Relaxed point defects in FeP4 (C2/c)

Each is one defect in a periodic cell, named by the atoms that it adds and removes. Nearby atoms may have rearranged, and its site needn't be the most stable one. Unless it was free, the lattice is the bulk crystal's, which may come from another functional.

One interstitial Ni atom (Fe16NiP64, charge +2), loosely relaxed in HSE06:
81
Lattice="-10.0881 0 0.0082 0 10.3803 0 0.2287 0 -11.0643" pbc="T T T"
Fe -1.021 7.774 -11.057
P -7.024 4.107 -10.847
P -1.986 4.132 -10.807
P -9.542 9.308 -10.811
P -4.484 9.348 -10.828
P -4.611 6.123 -10.561
P -7.13 0.949 -10.522
P -2.085 0.961 -10.523
P -9.659 6.13 -10.523
P -6.106 7.716 -8.913
P -8.897 2.395 -8.792
P -3.837 2.438 -8.754
P -6.274 4.345 -8.766
P -1.327 7.634 -8.758
P -1.338 4.454 -8.69
P -8.919 9.663 -8.69
P -3.837 9.659 -8.691
Fe -7.395 0.792 -8.293
Fe -2.348 0.811 -8.297
Fe -9.883 5.98 -8.264
Fe -4.908 5.971 -8.32
Ni -7.389 6.153 -8.273
P -3.354 4.451 -7.901
P -5.865 9.663 -7.89
P -0.864 9.653 -7.9
P -5.894 2.404 -7.802
P -0.857 2.443 -7.843
P -8.525 4.345 -7.823
P -3.38 7.633 -7.845
P -8.68 7.717 -7.67
P -7.654 0.945 -6.064
P -2.612 0.958 -6.073
P -5.123 6.128 -6.061
P -0.084 6.124 -6.029
P -2.72 4.131 -5.787
P -5.25 9.307 -5.776
P -0.224 9.345 -5.769
P -7.776 4.103 -5.744
Fe -6.202 2.583 -5.519
Fe -1.155 2.6 -5.53
Fe -8.763 7.803 -5.488
Fe -3.678 7.776 -5.542
P -4.632 1.053 -5.252
P -7.163 6.247 -5.259
P -2.114 6.245 -5.252
P -9.677 1.069 -5.249
P -4.748 4.22 -4.989
P -7.283 9.426 -4.977
P -2.245 9.432 -4.985
P -9.8 4.218 -4.946
P -6.486 2.749 -3.209
P -1.443 2.751 -3.211
P -9.012 7.945 -3.177
P -3.96 7.94 -3.227
P -9.02 0.744 -3.14
P -3.974 0.742 -3.14
P -6.497 5.933 -3.148
P -1.451 5.933 -3.137
Fe -4.985 4.387 -2.775
Fe 0.057 4.389 -2.758
Fe -7.507 9.584 -2.762
Fe -2.465 9.575 -2.766
P -6.004 0.745 -2.386
P -0.962 0.74 -2.395
P -8.525 5.933 -2.378
P -3.484 5.932 -2.397
P -8.531 2.752 -2.31
P -3.484 2.754 -2.314
P -6.002 7.948 -2.34
P -0.967 7.944 -2.303
P -5.227 4.217 -0.578
P -0.189 4.221 -0.546
P -7.738 9.424 -0.547
P -2.69 9.43 -0.546
P -0.294 1.05 -0.278
P -5.336 1.069 -0.273
P -7.851 6.247 -0.263
P -2.811 6.243 -0.278
Fe -8.82 2.584 -0.003
Fe -3.775 2.602 0.001
Fe -6.252 7.801 -0.032

One interstitial Ni atom (Fe16NiP64, charge +1, atomic moments summing to 1 μB), relaxed in HSE06:
81
Lattice="-10.0881 0 0.0082 0 10.3803 0 0.2287 0 -11.0643" pbc="T T T"
Fe -1.024 7.779 -11.06
P -7.019 4.104 -10.832
P -1.986 4.128 -10.805
P -9.546 9.312 -10.807
P -4.486 9.34 -10.819
P -4.607 6.135 -10.554
P -7.13 0.949 -10.519
P -2.084 0.958 -10.52
P -9.662 6.134 -10.511
P -6.145 7.725 -8.876
P -8.905 2.393 -8.787
P -3.844 2.428 -8.754
P -1.329 7.635 -8.754
P -6.296 4.343 -8.739
P -1.34 4.435 -8.684
P -8.922 9.67 -8.688
P -3.835 9.66 -8.684
Fe -7.395 0.797 -8.292
Fe -2.35 0.81 -8.296
Fe -4.855 5.98 -8.325
Fe 0.156 5.981 -8.269
Ni -7.384 6.163 -8.265
P -3.356 4.434 -7.908
P -5.862 9.67 -7.895
P -0.863 9.657 -7.909
P -5.887 2.4 -7.806
P -0.858 2.431 -7.845
P -8.496 4.342 -7.848
P -3.376 7.638 -7.846
P -8.645 7.728 -7.711
P -7.654 0.947 -6.065
P -2.613 0.957 -6.073
P -5.122 6.132 -6.073
P -0.089 6.134 -6.039
P -7.778 4.101 -5.758
P -2.72 4.127 -5.791
P -5.248 9.311 -5.781
P -0.221 9.34 -5.778
Fe -6.2 2.583 -5.517
Fe -1.155 2.595 -5.527
Fe -8.761 7.803 -5.486
Fe -3.678 7.78 -5.536
P -9.677 1.065 -5.25
P -4.633 1.054 -5.251
P -7.162 6.243 -5.268
P -2.114 6.243 -5.253
P -9.8 4.224 -4.953
P -4.748 4.225 -4.991
P -7.281 9.425 -4.98
P -2.242 9.432 -4.988
P -6.485 2.749 -3.21
P -1.443 2.751 -3.214
P -6.499 5.932 -3.152
P -9.011 7.941 -3.184
P -3.961 7.939 -3.226
P -9.019 0.744 -3.141
P -3.974 0.741 -3.14
P -1.453 5.934 -3.141
Fe -4.984 4.388 -2.775
Fe 0.055 4.388 -2.757
Fe -7.508 9.582 -2.763
Fe -2.465 9.576 -2.767
P -6.004 0.744 -2.385
P -0.961 0.74 -2.394
P -8.524 5.932 -2.372
P -3.482 5.932 -2.393
P -8.531 2.753 -2.309
P -3.484 2.754 -2.313
P -6.004 7.945 -2.333
P -0.966 7.943 -2.301
P -5.224 4.222 -0.571
P -0.187 4.224 -0.542
P -7.742 9.424 -0.546
P -2.694 9.431 -0.546
P -5.336 1.063 -0.272
P -0.294 1.052 -0.279
P -7.852 6.243 -0.252
P -2.811 6.241 -0.276
Fe -8.819 2.582 -0.007
Fe -3.775 2.595 -0.004
Fe -6.258 7.803 -0.035

One interstitial Ni atom (Fe16NiP64), loosely relaxed in HSE06:
81
Lattice="-10.0881 0 0.0082 0 10.3803 0 0.2287 0 -11.0643" pbc="T T T"
P -7.024 4.115 -10.792
P -1.991 4.125 -10.802
P -4.512 9.331 -10.798
P -9.607 9.382 -10.826
P -7.143 0.962 -10.511
P -2.105 0.965 -10.524
P -9.696 6.124 -10.524
P -4.612 6.14 -10.524
Ni -8.233 7.816 -9.918
P -8.893 2.439 -8.752
P -3.853 2.435 -8.754
P -1.324 7.63 -8.753
P -1.333 4.439 -8.678
P -6.374 4.451 -8.671
P -6.338 7.62 -8.686
P -3.848 9.639 -8.674
P -8.893 9.658 -8.672
Fe -7.386 0.814 -8.291
Fe -2.349 0.803 -8.301
Fe -4.855 5.986 -8.301
Fe 0.16 5.976 -8.282
P -8.408 4.448 -7.911
P -3.359 4.439 -7.916
P -0.831 9.635 -7.917
P -5.876 9.65 -7.907
P -5.893 2.445 -7.838
P -0.847 2.435 -7.848
P -3.362 7.631 -7.843
P -8.404 7.599 -7.734
P -7.641 0.955 -6.067
P -2.599 0.953 -6.078
P -5.114 6.141 -6.076
P -0.082 6.14 -6.061
P -7.761 4.132 -5.795
P -2.716 4.13 -5.8
P -5.236 9.326 -5.793
P -0.201 9.323 -5.79
Fe -6.193 2.599 -5.527
Fe -1.15 2.596 -5.538
Fe -8.725 7.786 -5.486
Fe -3.67 7.786 -5.532
P -9.67 1.06 -5.261
P -4.624 1.064 -5.262
P -7.141 6.247 -5.256
P -2.107 6.248 -5.263
P -9.788 4.232 -4.984
P -4.741 4.235 -4.987
P -7.263 9.431 -4.979
P -2.223 9.431 -4.987
P -6.483 2.751 -3.215
P -1.447 2.756 -3.235
P -6.492 5.932 -3.151
P -1.452 5.934 -3.151
P -9.01 7.942 -3.195
P -3.958 7.941 -3.222
P -9.019 0.745 -3.144
P -3.974 0.746 -3.149
Fe -4.985 4.388 -2.764
Fe 0.057 4.385 -2.772
Fe -7.502 9.578 -2.76
Fe -2.464 9.585 -2.767
P -6.002 0.746 -2.384
P -0.966 0.76 -2.4
P -8.526 5.927 -2.399
P -3.48 5.932 -2.389
P -8.527 2.753 -2.309
P -3.486 2.754 -2.313
P -5.997 7.945 -2.315
P -0.97 7.945 -2.305
P -0.199 4.217 -0.56
P -5.231 4.227 -0.542
P -7.775 9.449 -0.546
P -2.725 9.437 -0.548
P -5.348 1.063 -0.264
P -0.323 1.103 -0.29
P -7.837 6.203 -0.3
P -2.823 6.24 -0.271
Fe -8.828 2.598 -0.001
Fe -3.786 2.595 0.001
Fe -6.244 7.777 -0.046
Fe -1.29 7.79 -0.011

One interstitial Ni atom (Fe16NiP64, charge +4, atomic moments summing to 2.2 μB), relaxed in HSE06:
81
Lattice="-10.0881 0 0.0082 0 10.3803 0 0.2287 0 -11.0643" pbc="T T T"
Fe -3.547 2.569 -11.057
Fe -6.016 7.716 -11.054
Fe -0.97 7.754 -10.998
P -7.004 4.06 -10.827
P -1.997 4.101 -10.842
P -4.496 9.307 -10.792
P -9.598 9.423 -10.784
P -9.654 5.986 -10.611
P -4.571 6.075 -10.585
P -2.106 0.948 -10.526
P -7.121 0.956 -10.492
Ni -8.295 7.685 -9.996
P -8.873 2.497 -8.782
P -3.873 2.509 -8.755
P -6.388 4.485 -8.717
P -1.355 4.518 -8.74
P -1.368 7.734 -8.706
P -3.869 9.697 -8.68
P -6.394 7.716 -8.596
P -8.909 9.763 -8.628
Fe -4.894 6.098 -8.366
Fe 0.153 6.11 -8.37
Fe -7.389 0.869 -8.274
Fe -2.325 0.92 -8.225
P -0.806 2.543 -7.895
P -8.389 4.501 -7.912
P -3.36 4.505 -7.919
P -5.88 9.739 -7.875
P -5.895 2.5 -7.82
P -3.385 7.712 -7.821
P -0.824 9.71 -7.84
P -8.428 7.741 -7.711
P -5.121 6.138 -6.064
P -0.082 6.137 -6.064
P -2.644 0.906 -6.005
P -7.652 0.962 -6.045
P -7.758 4.132 -5.798
P -2.722 4.136 -5.81
P -5.25 9.324 -5.766
P -0.204 9.324 -5.739
Fe -1.175 2.566 -5.595
Fe -6.197 2.6 -5.526
Fe -8.738 7.78 -5.492
Fe -3.682 7.779 -5.533
P -7.151 6.245 -5.26
P -2.112 6.246 -5.268
P -9.673 1.05 -5.239
P -4.659 1.049 -5.222
P -9.8 4.198 -5.027
P -4.744 4.219 -5.003
P -7.275 9.424 -4.963
P -2.231 9.392 -4.947
P -1.454 2.724 -3.26
P -6.48 2.731 -3.219
P -6.475 5.908 -3.163
P -1.437 5.914 -3.159
P -8.999 7.916 -3.186
P -3.96 7.918 -3.201
P -9.021 0.719 -3.13
P -3.981 0.711 -3.121
Fe 0.056 4.346 -2.818
Fe -4.971 4.363 -2.779
Fe -7.505 9.54 -2.733
Fe -2.461 9.544 -2.731
P -8.518 5.88 -2.451
P -6.01 0.724 -2.373
P -0.971 0.731 -2.401
P -3.466 5.909 -2.408
P -8.52 2.725 -2.324
P -3.482 2.725 -2.324
P -5.999 7.915 -2.293
P -0.944 7.918 -2.287
P -0.212 4.129 -0.626
P -5.211 4.17 -0.574
P -7.78 9.446 -0.513
P -2.686 9.386 -0.513
P -7.799 6.108 -0.368
P -5.335 1.035 -0.266
P -0.324 1.11 -0.292
P -2.779 6.215 -0.295
Fe -8.819 2.577 -0.011
